Relaxed crystal structures

BaNiP2 (Pmma), relaxed in r2SCAN:
{"group": "Pmma", "cell": {"a": 5.774, "b": 5.538, "c": 5.996}, "sites": [["Ba", "2f", 0.25, 0.5, 0.7316], ["Ni", "2a", 0, 0, 0], ["P", "4k", 0.25, 0.1931, 0.2207]]}

Rb2NiP2 (Cmcm), relaxed in r2SCAN:
{"group": "Cmcm", "cell": {"a": 5.93, "b": 16.963, "c": 5.447}, "sites": [["Rb", "4c", 0, 0.2819, 0.25], ["Rb", "4c", 0, 0.5676, 0.25], ["Ni", "4c", 0, 0.0107, 0.25], ["P", "8f", 0, 0.8938, 0.0423]]}

Rb2NiP2 (Pnma), relaxed in r2SCAN:
{"group": "Pnma", "cell": {"a": 6.971, "b": 6.23, "c": 12.76}, "sites": [["Rb", "4c", 0.2841, 0.25, 0.8257], ["Rb", "4c", 0.3788, 0.25, 0.123], ["Ni", "4a", 0, 0, 0], ["P", "4c", 0.882, 0.25, 0.1072], ["P", "4c", 0.7938, 0.25, -0.0565]]}

K2NiP2 (Pnma), relaxed in r2SCAN:
{"group": "Pnma", "cell": {"a": 6.677, "b": 6.107, "c": 12.346}, "sites": [["K", "4c", 0.2832, 0.25, 0.8272], ["K", "4c", 0.3708, 0.25, 0.124], ["Ni", "4a", 0, 0, 0], ["P", "4c", 0.8684, 0.25, 0.1099], ["P", "4c", 0.7824, 0.25, 0.9396]]}
